Relaxed structures from a DFT study of an adlayer of NO on Ru(10-11)

They can include metastable forms and reference structures, such as a clean host or a free molecule. Learned potentials proposed many of the starting structures, and made any amorphous part.

A slab (NORu56), relaxed in rev-vdW-DF2 with the first 28 atoms held:
58
Lattice="9.7555 0 0 -4.8777 9.4871 0 0 0 22.5" pbc="T T F"
Ru 3.493 0 6
Ru 8.371 1.355 6
Ru 3.493 2.711 6
Ru -1.385 4.066 6
Ru 3.493 5.421 6
Ru -1.385 6.777 6
Ru 3.493 8.132 6
Ru 0.866 0 6.343
Ru 5.743 1.355 6.343
Ru 0.866 2.711 6.343
Ru 5.744 4.066 6.343
Ru 0.866 5.421 6.343
Ru 5.744 6.777 6.343
Ru 0.866 8.132 6.343
Ru 7.241 0 8.058
Ru 2.363 1.355 8.058
Ru 7.241 2.711 8.058
Ru 2.363 4.066 8.058
Ru -2.515 5.421 8.058
Ru 2.363 6.777 8.058
Ru -2.515 8.132 8.058
Ru 4.614 0 8.401
Ru -0.264 1.355 8.401
Ru 4.614 2.711 8.401
Ru -0.264 4.066 8.401
Ru 4.614 5.421 8.401
Ru -0.264 6.777 8.401
Ru 4.614 8.132 8.401
Ru 6.102 4.07 10.149
Ru 1.229 8.144 10.148
Ru 1.235 0.011 10.159
Ru 6.109 1.361 10.158
Ru 1.237 2.714 10.16
Ru 1.217 5.427 10.154
Ru 6.097 6.785 10.156
Ru 3.477 1.358 10.475
Ru -1.397 2.723 10.475
Ru 3.473 4.062 10.493
Ru -1.403 5.43 10.484
Ru 3.475 6.778 10.484
Ru -1.406 8.146 10.493
Ru 3.479 9.486 10.475
Ru 0.108 1.362 12.12
Ru 0.13 4.073 12.14
Ru 5.009 5.419 12.136
Ru 0.129 6.794 12.135
Ru 5.018 8.135 12.14
Ru 5.038 2.728 12.198
Ru 0.157 9.48 12.203
Ru 7.288 1.359 12.436
Ru 7.235 4.076 12.426
Ru 2.335 5.439 12.425
Ru -2.54 6.767 12.43
Ru 2.363 8.134 12.425
Ru 2.376 2.788 12.508
Ru -2.504 9.427 12.507
N 3.074 1.363 13.657
O 4.453 1.361 13.746

A slab (NORu56), relaxed in rev-vdW-DF2 with the first 28 atoms held:
58
Lattice="9.7555 0 0 -4.8777 9.4871 0 0 0 22.5" pbc="T T F"
Ru 3.493 0 6
Ru 8.371 1.355 6
Ru 3.493 2.711 6
Ru -1.385 4.066 6
Ru 3.493 5.421 6
Ru -1.385 6.777 6
Ru 3.493 8.132 6
Ru 0.866 0 6.343
Ru 5.743 1.355 6.343
Ru 0.866 2.711 6.343
Ru 5.744 4.066 6.343
Ru 0.866 5.421 6.343
Ru 5.744 6.777 6.343
Ru 0.866 8.132 6.343
Ru 7.241 0 8.058
Ru 2.363 1.355 8.058
Ru 7.241 2.711 8.058
Ru 2.363 4.066 8.058
Ru -2.515 5.421 8.058
Ru 2.363 6.777 8.058
Ru -2.515 8.132 8.058
Ru 4.614 0 8.401
Ru -0.264 1.355 8.401
Ru 4.614 2.711 8.401
Ru -0.264 4.066 8.401
Ru 4.614 5.421 8.401
Ru -0.264 6.777 8.401
Ru 4.614 8.132 8.401
Ru 6.117 1.359 10.124
Ru 1.233 2.724 10.144
Ru 1.228 5.425 10.128
Ru 1.22 0.015 10.156
Ru 6.104 4.067 10.165
Ru 6.1 6.782 10.154
Ru 1.221 8.137 10.151
Ru 3.487 1.366 10.488
Ru 8.358 2.711 10.479
Ru 3.469 4.07 10.471
Ru -1.405 5.43 10.479
Ru 3.478 6.776 10.494
Ru -1.412 8.137 10.476
Ru 3.479 9.485 10.484
Ru 0.132 1.37 12.145
Ru 0.136 4.066 12.135
Ru 0.144 6.788 12.137
Ru 5.008 8.153 12.141
Ru 0.13 9.475 12.136
Ru 5.034 2.739 12.249
Ru 5.028 5.44 12.186
Ru 7.209 1.359 12.421
Ru 7.286 4.081 12.439
Ru -2.523 6.795 12.419
Ru 2.339 8.155 12.424
Ru -2.538 9.48 12.424
Ru 2.372 2.675 12.505
Ru 2.3 5.469 12.494
N 3.795 3.438 13.613
O 3.804 4.806 13.815

A slab (NORu56), relaxed in rev-vdW-DF2 with the first 28 atoms held:
58
Lattice="9.7555 0 0 -4.8777 9.4871 0 0 0 22.5" pbc="T T F"
Ru 3.493 0 6
Ru 8.371 1.355 6
Ru 3.493 2.711 6
Ru -1.385 4.066 6
Ru 3.493 5.421 6
Ru -1.385 6.777 6
Ru 3.493 8.132 6
Ru 0.866 0 6.343
Ru 5.743 1.355 6.343
Ru 0.866 2.711 6.343
Ru 5.744 4.066 6.343
Ru 0.866 5.421 6.343
Ru 5.744 6.777 6.343
Ru 0.866 8.132 6.343
Ru 7.241 0 8.058
Ru 2.363 1.355 8.058
Ru 7.241 2.711 8.058
Ru 2.363 4.066 8.058
Ru -2.515 5.421 8.058
Ru 2.363 6.777 8.058
Ru -2.515 8.132 8.058
Ru 4.614 0 8.401
Ru -0.264 1.355 8.401
Ru 4.614 2.711 8.401
Ru -0.264 4.066 8.401
Ru 4.614 5.421 8.401
Ru -0.264 6.777 8.401
Ru 4.614 8.132 8.401
Ru 1.227 0.014 10.148
Ru 6.114 1.358 10.126
Ru 6.112 6.789 10.124
Ru 1.222 8.133 10.146
Ru 1.236 2.715 10.163
Ru 6.107 4.072 10.158
Ru 1.238 5.431 10.165
Ru 3.487 1.372 10.497
Ru 8.346 2.708 10.472
Ru 3.466 4.068 10.478
Ru -1.408 5.434 10.473
Ru 3.491 6.768 10.499
Ru -1.403 8.147 10.482
Ru 3.477 9.482 10.482
Ru 5.02 0.006 12.134
Ru 0.134 1.36 12.134
Ru 0.112 4.071 12.123
Ru 0.126 6.783 12.133
Ru 5.017 8.143 12.137
Ru 4.998 2.694 12.245
Ru 4.996 5.451 12.243
Ru 2.341 0.003 12.425
Ru 7.221 1.368 12.419
Ru 7.296 4.073 12.438
Ru -2.539 6.779 12.418
Ru 2.34 8.138 12.419
Ru 2.326 2.639 12.498
Ru 2.327 5.513 12.505
N 4.446 4.073 13.532
O 3.079 4.074 13.829

A slab (NORu56), relaxed in rev-vdW-DF2 with the first 28 atoms held:
58
Lattice="9.7555 0 0 -4.8777 9.4871 0 0 0 22.5" pbc="T T F"
Ru 3.493 0 6
Ru 8.371 1.355 6
Ru 3.493 2.711 6
Ru -1.385 4.066 6
Ru 3.493 5.421 6
Ru -1.385 6.777 6
Ru 3.493 8.132 6
Ru 0.866 0 6.343
Ru 5.743 1.355 6.343
Ru 0.866 2.711 6.343
Ru 5.744 4.066 6.343
Ru 0.866 5.421 6.343
Ru 5.744 6.777 6.343
Ru 0.866 8.132 6.343
Ru 7.241 0 8.058
Ru 2.363 1.355 8.058
Ru 7.241 2.711 8.058
Ru 2.363 4.066 8.058
Ru -2.515 5.421 8.058
Ru 2.363 6.777 8.058
Ru -2.515 8.132 8.058
Ru 4.614 0 8.401
Ru -0.264 1.355 8.401
Ru 4.614 2.711 8.401
Ru -0.264 4.066 8.401
Ru 4.614 5.421 8.401
Ru -0.264 6.777 8.401
Ru 4.614 8.132 8.401
Ru 6.1 4.083 10.148
Ru 6.111 6.785 10.143
Ru -3.655 9.484 10.148
Ru 6.098 1.358 10.153
Ru 1.22 2.723 10.153
Ru 1.232 5.434 10.158
Ru 1.231 8.132 10.156
Ru 8.355 0.01 10.482
Ru 3.469 1.357 10.49
Ru 8.347 2.718 10.49
Ru 3.478 4.068 10.484
Ru -1.404 5.419 10.478
Ru 3.506 6.782 10.494
Ru -1.403 8.144 10.478
Ru 5.018 0 12.143
Ru 0.135 1.367 12.143
Ru 5.01 2.713 12.142
Ru 0.135 4.074 12.142
Ru 5.015 5.425 12.147
Ru 0.149 6.779 12.138
Ru 5.014 8.144 12.146
Ru 2.343 0.036 12.424
Ru 7.225 1.355 12.425
Ru 2.347 2.723 12.423
Ru 7.221 4.043 12.422
Ru 2.353 5.424 12.432
Ru 2.353 8.138 12.427
Ru -2.486 6.783 12.673
N -2.344 6.794 14.426
O -2.251 6.803 15.593

A slab (NORu56), relaxed in rev-vdW-DF2 with the first 28 atoms held:
58
Lattice="9.7555 0 0 -4.8777 9.4871 0 0 0 22.5" pbc="T T F"
Ru 3.493 0 6
Ru 8.371 1.355 6
Ru 3.493 2.711 6
Ru -1.385 4.066 6
Ru 3.493 5.421 6
Ru -1.385 6.777 6
Ru 3.493 8.132 6
Ru 0.866 0 6.343
Ru 5.743 1.355 6.343
Ru 0.866 2.711 6.343
Ru 5.744 4.066 6.343
Ru 0.866 5.421 6.343
Ru 5.744 6.777 6.343
Ru 0.866 8.132 6.343
Ru 7.241 0 8.058
Ru 2.363 1.355 8.058
Ru 7.241 2.711 8.058
Ru 2.363 4.066 8.058
Ru -2.515 5.421 8.058
Ru 2.363 6.777 8.058
Ru -2.515 8.132 8.058
Ru 4.614 0 8.401
Ru -0.264 1.355 8.401
Ru 4.614 2.711 8.401
Ru -0.264 4.066 8.401
Ru 4.614 5.421 8.401
Ru -0.264 6.777 8.401
Ru 4.614 8.132 8.401
Ru 1.232 2.717 10.149
Ru 1.225 8.138 10.148
Ru 1.231 0.019 10.166
Ru 6.105 1.356 10.152
Ru 6.11 4.073 10.151
Ru 1.227 5.438 10.151
Ru 6.111 6.772 10.163
Ru 8.363 0.006 10.484
Ru 3.491 1.376 10.456
Ru 8.351 2.718 10.486
Ru 3.473 4.072 10.485
Ru -1.386 5.41 10.456
Ru 3.489 6.779 10.485
Ru -1.406 8.137 10.483
Ru 5.002 0.007 12.137
Ru 0.118 1.407 12.145
Ru 5.014 2.708 12.136
Ru 0.139 4.083 12.14
Ru 4.998 5.383 12.144
Ru 0.121 6.779 12.137
Ru 4.998 8.14 12.192
Ru 7.229 1.348 12.427
Ru 2.345 2.713 12.423
Ru 7.225 4.072 12.427
Ru 2.353 5.442 12.428
Ru 2.333 8.138 12.413
Ru 2.342 0.039 12.498
Ru -2.538 6.748 12.497
N -3.373 8.139 13.736
O -3.49 8.141 14.952

A slab (N3O3Ru56), relaxed in rev-vdW-DF2 with the first 28 atoms held:
62
Lattice="9.7555 0 0 -4.8777 9.4871 0 0 0 22.5" pbc="T T F"
Ru 3.493 0 6
Ru 8.371 1.355 6
Ru 3.493 2.711 6
Ru -1.385 4.066 6
Ru 3.493 5.421 6
Ru -1.385 6.777 6
Ru 3.493 8.132 6
Ru 0.866 0 6.343
Ru 5.743 1.355 6.343
Ru 0.866 2.711 6.343
Ru 5.744 4.066 6.343
Ru 0.866 5.421 6.343
Ru 5.744 6.777 6.343
Ru 0.866 8.132 6.343
Ru 7.241 0 8.058
Ru 2.363 1.355 8.058
Ru 7.241 2.711 8.058
Ru 2.363 4.066 8.058
Ru -2.515 5.421 8.058
Ru 2.363 6.777 8.058
Ru -2.515 8.132 8.058
Ru 4.614 0 8.401
Ru -0.264 1.355 8.401
Ru 4.614 2.711 8.401
Ru -0.264 4.066 8.401
Ru 4.614 5.421 8.401
Ru -0.264 6.777 8.401
Ru 4.614 8.132 8.401
Ru 1.226 0.01 10.145
Ru 1.228 2.71 10.145
Ru 6.096 1.358 10.157
Ru 6.116 4.075 10.163
Ru 1.233 5.421 10.159
Ru 6.113 6.784 10.16
Ru 1.24 8.133 10.166
Ru 3.47 1.358 10.469
Ru -1.402 2.732 10.483
Ru 3.478 4.06 10.488
Ru -1.399 5.42 10.459
Ru 3.481 6.782 10.46
Ru -1.401 8.147 10.489
Ru 3.477 9.474 10.481
Ru 0.107 1.362 12.108
Ru 5.011 5.426 12.144
Ru 0.136 6.782 12.143
Ru 5.034 0 12.175
Ru 5.04 2.716 12.175
Ru 0.17 4.075 12.179
Ru 5.053 8.124 12.181
Ru 7.282 1.356 12.429
Ru 2.379 2.743 12.502
Ru 7.284 4.004 12.5
Ru 2.425 5.383 12.487
Ru -2.45 6.817 12.494
Ru 2.409 8.204 12.503
Ru -2.501 9.459 12.497
N 3.128 1.357 13.664
N -1.759 5.412 13.667
N 3.113 6.787 13.662
O 4.5 1.355 13.76
O -0.385 5.421 13.756
O 4.487 6.778 13.755

A slab (N3O3Ru56), relaxed in rev-vdW-DF2 with the first 28 atoms held:
62
Lattice="9.7555 0 0 -4.8777 9.4871 0 0 0 22.5" pbc="T T F"
Ru 3.493 0 6
Ru 8.371 1.355 6
Ru 3.493 2.711 6
Ru -1.385 4.066 6
Ru 3.493 5.421 6
Ru -1.385 6.777 6
Ru 3.493 8.132 6
Ru 0.866 0 6.343
Ru 5.743 1.355 6.343
Ru 0.866 2.711 6.343
Ru 5.744 4.066 6.343
Ru 0.866 5.421 6.343
Ru 5.744 6.777 6.343
Ru 0.866 8.132 6.343
Ru 7.241 0 8.058
Ru 2.363 1.355 8.058
Ru 7.241 2.711 8.058
Ru 2.363 4.066 8.058
Ru -2.515 5.421 8.058
Ru 2.363 6.777 8.058
Ru -2.515 8.132 8.058
Ru 4.614 0 8.401
Ru -0.264 1.355 8.401
Ru 4.614 2.711 8.401
Ru -0.264 4.066 8.401
Ru 4.614 5.421 8.401
Ru -0.264 6.777 8.401
Ru 4.614 8.132 8.401
Ru 1.22 0 10.136
Ru 6.096 1.358 10.149
Ru 1.221 2.724 10.126
Ru 6.114 4.068 10.102
Ru 1.254 8.138 10.082
Ru 1.227 5.436 10.163
Ru 6.103 6.78 10.163
Ru 8.363 0.003 10.481
Ru 3.449 1.36 10.457
Ru 8.353 2.718 10.478
Ru 3.488 4.073 10.486
Ru -1.412 5.425 10.466
Ru 3.477 6.778 10.471
Ru -1.383 8.137 10.486
Ru 0.14 1.359 12.12
Ru 5.038 0.037 12.214
Ru 5.052 2.716 12.172
Ru 0.16 4.051 12.179
Ru 5.03 5.451 12.233
Ru 0.16 6.758 12.235
Ru 5.015 8.161 12.178
Ru 7.27 1.36 12.417
Ru 2.317 2.735 12.483
Ru 7.201 4.024 12.483
Ru 2.418 5.369 12.508
Ru -2.461 6.832 12.502
Ru 2.314 8.188 12.488
Ru -2.503 9.485 12.486
N 3.805 0.716 13.604
N -1.063 6.053 13.598
N 3.81 6.167 13.599
O 3.821 2.092 13.794
O -1.065 4.687 13.811
O 3.806 7.522 13.834

A slab (N3O3Ru56), relaxed in rev-vdW-DF2 with the first 28 atoms held:
62
Lattice="9.7555 0 0 -4.8777 9.4871 0 0 0 22.5" pbc="T T F"
Ru 3.493 0 6
Ru 8.371 1.355 6
Ru 3.493 2.711 6
Ru -1.385 4.066 6
Ru 3.493 5.421 6
Ru -1.385 6.777 6
Ru 3.493 8.132 6
Ru 0.866 0 6.343
Ru 5.743 1.355 6.343
Ru 0.866 2.711 6.343
Ru 5.744 4.066 6.343
Ru 0.866 5.421 6.343
Ru 5.744 6.777 6.343
Ru 0.866 8.132 6.343
Ru 7.241 0 8.058
Ru 2.363 1.355 8.058
Ru 7.241 2.711 8.058
Ru 2.363 4.066 8.058
Ru -2.515 5.421 8.058
Ru 2.363 6.777 8.058
Ru -2.515 8.132 8.058
Ru 4.614 0 8.401
Ru -0.264 1.355 8.401
Ru 4.614 2.711 8.401
Ru -0.264 4.066 8.401
Ru 4.614 5.421 8.401
Ru -0.264 6.777 8.401
Ru 4.614 8.132 8.401
Ru 1.221 0.01 10.129
Ru 1.221 2.714 10.12
Ru 1.251 8.126 10.139
Ru 6.088 1.352 10.16
Ru 6.109 4.079 10.168
Ru 1.237 5.419 10.154
Ru 6.119 6.79 10.166
Ru 3.46 1.359 10.468
Ru 8.344 2.726 10.483
Ru 3.481 4.064 10.486
Ru -1.403 5.416 10.459
Ru 3.486 6.779 10.458
Ru -1.387 8.146 10.482
Ru 3.476 9.479 10.484
Ru 0.133 1.357 12.124
Ru 5.008 5.447 12.146
Ru 0.143 6.76 12.138
Ru 5.02 0.025 12.226
Ru 5.029 2.725 12.161
Ru 0.175 4.072 12.189
Ru 5.034 8.141 12.186
Ru 7.272 1.362 12.427
Ru 2.312 2.735 12.497
Ru 7.282 4.007 12.494
Ru 2.422 5.378 12.493
Ru -2.447 6.835 12.493
Ru 2.385 8.211 12.501
Ru -2.515 9.483 12.499
N 3.798 0.724 13.612
N -1.768 5.419 13.655
N 3.094 6.783 13.662
O 3.806 2.089 13.812
O -0.392 5.426 13.756
O 4.47 6.792 13.754

A slab (N3O3Ru56), relaxed in rev-vdW-DF2 with the first 28 atoms held:
62
Lattice="9.7555 0 0 -4.8777 9.4871 0 0 0 22.5" pbc="T T F"
Ru 3.493 0 6
Ru 8.371 1.355 6
Ru 3.493 2.711 6
Ru -1.385 4.066 6
Ru 3.493 5.421 6
Ru -1.385 6.777 6
Ru 3.493 8.132 6
Ru 0.866 0 6.343
Ru 5.743 1.355 6.343
Ru 0.866 2.711 6.343
Ru 5.744 4.066 6.343
Ru 0.866 5.421 6.343
Ru 5.744 6.777 6.343
Ru 0.866 8.132 6.343
Ru 7.241 0 8.058
Ru 2.363 1.355 8.058
Ru 7.241 2.711 8.058
Ru 2.363 4.066 8.058
Ru -2.515 5.421 8.058
Ru 2.363 6.777 8.058
Ru -2.515 8.132 8.058
Ru 4.614 0 8.401
Ru -0.264 1.355 8.401
Ru 4.614 2.711 8.401
Ru -0.264 4.066 8.401
Ru 4.614 5.421 8.401
Ru -0.264 6.777 8.401
Ru 4.614 8.132 8.401
Ru 6.112 1.364 10.149
Ru 1.248 2.713 10.122
Ru 6.105 4.072 10.145
Ru 6.108 6.78 10.126
Ru 1.221 0 10.152
Ru 1.228 5.421 10.171
Ru 1.224 8.143 10.154
Ru 8.342 0.002 10.464
Ru 3.479 1.373 10.478
Ru -1.389 2.709 10.486
Ru 3.476 4.069 10.465
Ru -1.406 5.427 10.462
Ru 3.471 6.786 10.494
Ru -1.4 8.127 10.48
Ru 4.987 0.031 12.106
Ru 0.166 1.342 12.165
Ru 5.035 2.719 12.177
Ru 0.129 4.08 12.207
Ru 5.041 5.429 12.172
Ru 0.157 6.796 12.157
Ru 5.049 8.127 12.183
Ru 2.403 0.004 12.425
Ru 7.264 1.401 12.496
Ru 2.378 2.655 12.492
Ru 7.291 4.045 12.495
Ru 2.412 5.485 12.504
Ru -2.538 6.825 12.502
Ru 2.383 8.107 12.492
N -1.049 4.803 13.605
N 7.999 0.006 13.659
N 3.096 4.066 13.655
O 9.376 0.005 13.754
O 4.47 4.06 13.752
O -1.049 6.165 13.819

A slab (N4O4Ru56), relaxed in rev-vdW-DF2 with the first 28 atoms held:
64
Lattice="9.7555 0 0 -4.8777 9.4871 0 0 0 22.5" pbc="T T F"
Ru 3.493 0 6
Ru 8.371 1.355 6
Ru 3.493 2.711 6
Ru -1.385 4.066 6
Ru 3.493 5.421 6
Ru -1.385 6.777 6
Ru 3.493 8.132 6
Ru 0.866 0 6.343
Ru 5.743 1.355 6.343
Ru 0.866 2.711 6.343
Ru 5.744 4.066 6.343
Ru 0.866 5.421 6.343
Ru 5.744 6.777 6.343
Ru 0.866 8.132 6.343
Ru 7.241 0 8.058
Ru 2.363 1.355 8.058
Ru 7.241 2.711 8.058
Ru 2.363 4.066 8.058
Ru -2.515 5.421 8.058
Ru 2.363 6.777 8.058
Ru -2.515 8.132 8.058
Ru 4.614 0 8.401
Ru -0.264 1.355 8.401
Ru 4.614 2.711 8.401
Ru -0.264 4.066 8.401
Ru 4.614 5.421 8.401
Ru -0.264 6.777 8.401
Ru 4.614 8.132 8.401
Ru 1.229 0.008 10.142
Ru 6.11 1.36 10.147
Ru 1.23 2.718 10.13
Ru 6.115 4.058 10.089
Ru 1.253 8.145 10.069
Ru 1.223 5.433 10.16
Ru 6.1 6.78 10.157
Ru 3.486 1.36 10.467
Ru -1.398 2.726 10.472
Ru 3.486 4.079 10.479
Ru -1.419 5.421 10.47
Ru 3.471 6.782 10.474
Ru -1.386 8.133 10.477
Ru 3.487 9.483 10.475
Ru 0.16 1.36 12.113
Ru 5.047 0.033 12.204
Ru 5.056 2.721 12.163
Ru 0.174 4.048 12.18
Ru 5.024 5.455 12.227
Ru 0.152 6.752 12.223
Ru 5.021 8.161 12.175
Ru 2.334 2.736 12.483
Ru 7.187 4.066 12.464
Ru 2.423 5.371 12.502
Ru -2.46 6.83 12.494
Ru 2.299 8.14 12.464
Ru -2.493 9.479 12.487
Ru 7.315 1.369 12.653
N 3.819 0.711 13.598
N -1.062 6.051 13.597
N 3.814 6.174 13.598
O 3.838 2.085 13.796
O -1.072 4.682 13.801
O 3.799 7.532 13.827
N 7.519 1.355 14.401
O 7.658 1.347 15.56

A slab (N4O4Ru56), relaxed in rev-vdW-DF2 with the first 28 atoms held:
64
Lattice="9.7555 0 0 -4.8777 9.4871 0 0 0 22.5" pbc="T T F"
Ru 3.493 0 6
Ru 8.371 1.355 6
Ru 3.493 2.711 6
Ru -1.385 4.066 6
Ru 3.493 5.421 6
Ru -1.385 6.777 6
Ru 3.493 8.132 6
Ru 0.866 0 6.343
Ru 5.743 1.355 6.343
Ru 0.866 2.711 6.343
Ru 5.744 4.066 6.343
Ru 0.866 5.421 6.343
Ru 5.744 6.777 6.343
Ru 0.866 8.132 6.343
Ru 7.241 0 8.058
Ru 2.363 1.355 8.058
Ru 7.241 2.711 8.058
Ru 2.363 4.066 8.058
Ru -2.515 5.421 8.058
Ru 2.363 6.777 8.058
Ru -2.515 8.132 8.058
Ru 4.614 0 8.401
Ru -0.264 1.355 8.401
Ru 4.614 2.711 8.401
Ru -0.264 4.066 8.401
Ru 4.614 5.421 8.401
Ru -0.264 6.777 8.401
Ru 4.614 8.132 8.401
Ru 1.23 0.015 10.147
Ru 6.105 1.358 10.146
Ru 1.235 2.708 10.148
Ru 6.111 4.067 10.154
Ru 1.231 5.421 10.156
Ru 6.112 6.785 10.158
Ru 1.234 8.142 10.156
Ru 3.499 1.358 10.479
Ru -1.403 2.739 10.473
Ru 3.477 4.065 10.484
Ru -1.405 5.415 10.463
Ru 3.476 6.788 10.465
Ru -1.4 8.147 10.486
Ru 3.475 9.467 10.471
Ru 0.129 1.361 12.107
Ru 5.014 5.43 12.143
Ru 0.136 6.778 12.14
Ru 5.038 0.014 12.175
Ru 5.044 2.704 12.174
Ru 0.168 4.079 12.171
Ru 5.049 8.121 12.174
Ru 2.381 2.751 12.498
Ru 7.278 4.042 12.486
Ru 2.428 5.378 12.483
Ru -2.448 6.827 12.49
Ru 2.403 8.168 12.487
Ru -2.5 9.456 12.492
Ru 7.331 1.359 12.65
N 3.103 1.358 13.673
N -1.757 5.428 13.67
N 3.116 6.776 13.666
O 4.47 1.355 13.769
O -0.385 5.425 13.76
O 4.488 6.776 13.761
N 7.526 1.358 14.405
O 7.657 1.361 15.564

A slab (N4O4Ru56), relaxed in rev-vdW-DF2 with the first 28 atoms held:
64
Lattice="9.7555 0 0 -4.8777 9.4871 0 0 0 22.5" pbc="T T F"
Ru 3.493 0 6
Ru 8.371 1.355 6
Ru 3.493 2.711 6
Ru -1.385 4.066 6
Ru 3.493 5.421 6
Ru -1.385 6.777 6
Ru 3.493 8.132 6
Ru 0.866 0 6.343
Ru 5.743 1.355 6.343
Ru 0.866 2.711 6.343
Ru 5.744 4.066 6.343
Ru 0.866 5.421 6.343
Ru 5.744 6.777 6.343
Ru 0.866 8.132 6.343
Ru 7.241 0 8.058
Ru 2.363 1.355 8.058
Ru 7.241 2.711 8.058
Ru 2.363 4.066 8.058
Ru -2.515 5.421 8.058
Ru 2.363 6.777 8.058
Ru -2.515 8.132 8.058
Ru 4.614 0 8.401
Ru -0.264 1.355 8.401
Ru 4.614 2.711 8.401
Ru -0.264 4.066 8.401
Ru 4.614 5.421 8.401
Ru -0.264 6.777 8.401
Ru 4.614 8.132 8.401
Ru 1.225 5.423 10.149
Ru 1.231 0.01 10.154
Ru 6.108 1.355 10.151
Ru 1.227 2.72 10.153
Ru 6.126 4.07 10.186
Ru 6.109 6.783 10.153
Ru 1.234 8.134 10.156
Ru 3.477 1.354 10.46
Ru -1.402 2.73 10.476
Ru 3.476 4.072 10.476
Ru -1.401 5.408 10.477
Ru 3.48 6.783 10.461
Ru -1.4 8.152 10.481
Ru 3.477 9.478 10.481
Ru 0.137 1.351 12.126
Ru 5.021 2.709 12.132
Ru 5.014 5.431 12.132
Ru 0.139 6.795 12.126
Ru 5.045 0.001 12.171
Ru 5.048 8.134 12.174
Ru 0.186 4.062 12.271
Ru 7.308 1.307 12.486
Ru 2.436 2.749 12.489
Ru 2.429 5.388 12.48
Ru -2.445 6.832 12.491
Ru 2.404 8.176 12.497
Ru -2.477 9.449 12.49
Ru 7.297 4.069 12.611
N 3.136 1.355 13.665
N 8.042 2.596 13.726
N -1.71 5.541 13.726
N 3.131 6.777 13.665
O 4.507 1.354 13.757
O -0.349 2.592 13.8
O -0.348 5.545 13.798
O 4.503 6.775 13.758

A slab (N4O4Ru56), relaxed in rev-vdW-DF2 with the first 28 atoms held:
64
Lattice="9.7555 0 0 -4.8777 9.4871 0 0 0 22.5" pbc="T T F"
Ru 3.493 0 6
Ru 8.371 1.355 6
Ru 3.493 2.711 6
Ru -1.385 4.066 6
Ru 3.493 5.421 6
Ru -1.385 6.777 6
Ru 3.493 8.132 6
Ru 0.866 0 6.343
Ru 5.743 1.355 6.343
Ru 0.866 2.711 6.343
Ru 5.744 4.066 6.343
Ru 0.866 5.421 6.343
Ru 5.744 6.777 6.343
Ru 0.866 8.132 6.343
Ru 7.241 0 8.058
Ru 2.363 1.355 8.058
Ru 7.241 2.711 8.058
Ru 2.363 4.066 8.058
Ru -2.515 5.421 8.058
Ru 2.363 6.777 8.058
Ru -2.515 8.132 8.058
Ru 4.614 0 8.401
Ru -0.264 1.355 8.401
Ru 4.614 2.711 8.401
Ru -0.264 4.066 8.401
Ru 4.614 5.421 8.401
Ru -0.264 6.777 8.401
Ru 4.614 8.132 8.401
Ru 6.095 1.362 10.14
Ru 1.239 2.72 10.089
Ru 6.108 4.08 10.143
Ru 6.12 6.779 10.106
Ru 1.24 8.129 10.11
Ru 1.226 0 10.157
Ru 1.231 5.426 10.153
Ru 8.335 0.004 10.468
Ru 3.462 1.362 10.47
Ru -1.392 2.716 10.48
Ru 3.478 4.057 10.474
Ru -1.384 5.424 10.466
Ru 3.484 6.796 10.471
Ru -1.386 8.146 10.481
Ru 5.038 5.424 12.113
Ru 5.036 0.037 12.231
Ru 0.141 1.36 12.162
Ru 5.05 2.741 12.164
Ru 0.161 4.096 12.21
Ru 0.142 6.787 12.157
Ru 5.046 8.15 12.23
Ru 7.258 1.425 12.488
Ru 2.309 2.718 12.46
Ru 7.272 4.061 12.496
Ru -2.562 6.802 12.488
Ru 2.375 8.132 12.478
Ru -2.451 9.457 12.496
Ru 2.429 5.434 12.645
N 3.826 0.77 13.596
N -1.059 4.799 13.604
N 3.797 8.824 13.614
O 8.712 0.715 13.8
O 3.814 2.128 13.821
O -1.043 6.165 13.822
N 2.645 5.423 14.393
O 2.788 5.418 15.551

A slab (N7O7Ru56), relaxed in rev-vdW-DF2 with the first 28 atoms held:
70
Lattice="9.7555 0 0 -4.8777 9.4871 0 0 0 22.5" pbc="T T F"
Ru 3.493 0 6
Ru 8.371 1.355 6
Ru 3.493 2.711 6
Ru -1.385 4.066 6
Ru 3.493 5.421 6
Ru -1.385 6.777 6
Ru 3.493 8.132 6
Ru 0.866 0 6.343
Ru 5.743 1.355 6.343
Ru 0.866 2.711 6.343
Ru 5.744 4.066 6.343
Ru 0.866 5.421 6.343
Ru 5.744 6.777 6.343
Ru 0.866 8.132 6.343
Ru 7.241 0 8.058
Ru 2.363 1.355 8.058
Ru 7.241 2.711 8.058
Ru 2.363 4.066 8.058
Ru -2.515 5.421 8.058
Ru 2.363 6.777 8.058
Ru -2.515 8.132 8.058
Ru 4.614 0 8.401
Ru -0.264 1.355 8.401
Ru 4.614 2.711 8.401
Ru -0.264 4.066 8.401
Ru 4.614 5.421 8.401
Ru -0.264 6.777 8.401
Ru 4.614 8.132 8.401
Ru 1.229 2.723 10.137
Ru 6.122 4.063 10.143
Ru 6.124 6.787 10.14
Ru 1.229 8.127 10.139
Ru 6.126 1.366 10.155
Ru 1.257 5.422 10.159
Ru -3.631 9.481 10.156
Ru 8.372 0.012 10.466
Ru 3.495 1.355 10.467
Ru -1.368 2.709 10.451
Ru 3.504 4.082 10.461
Ru -1.389 5.427 10.451
Ru 3.505 6.769 10.46
Ru -1.367 8.145 10.453
Ru 5.059 0.008 12.146
Ru 0.18 1.357 12.149
Ru 4.966 2.714 12.096
Ru 0.115 4.106 12.097
Ru 5.076 5.426 12.141
Ru 0.117 6.746 12.1
Ru 4.965 8.14 12.095
Ru 2.39 0.011 12.577
Ru 7.264 1.359 12.572
Ru 2.389 2.709 12.554
Ru 7.285 4.082 12.572
Ru -2.477 6.777 12.563
Ru 2.391 8.148 12.56
Ru 2.401 5.426 12.656
N 6.294 0.013 13.808
N 1.41 1.354 13.808
N 6.27 5.426 13.811
N 7.48 2.711 13.991
N 2.592 4.026 14.025
N 2.591 6.822 14.026
N -2.286 8.138 13.991
O 6.005 0.008 14.984
O 1.123 1.365 14.984
O 5.996 5.43 14.99
O 7.574 2.715 15.176
O 2.731 3.946 15.203
O 2.733 6.901 15.204
O -2.201 8.132 15.177
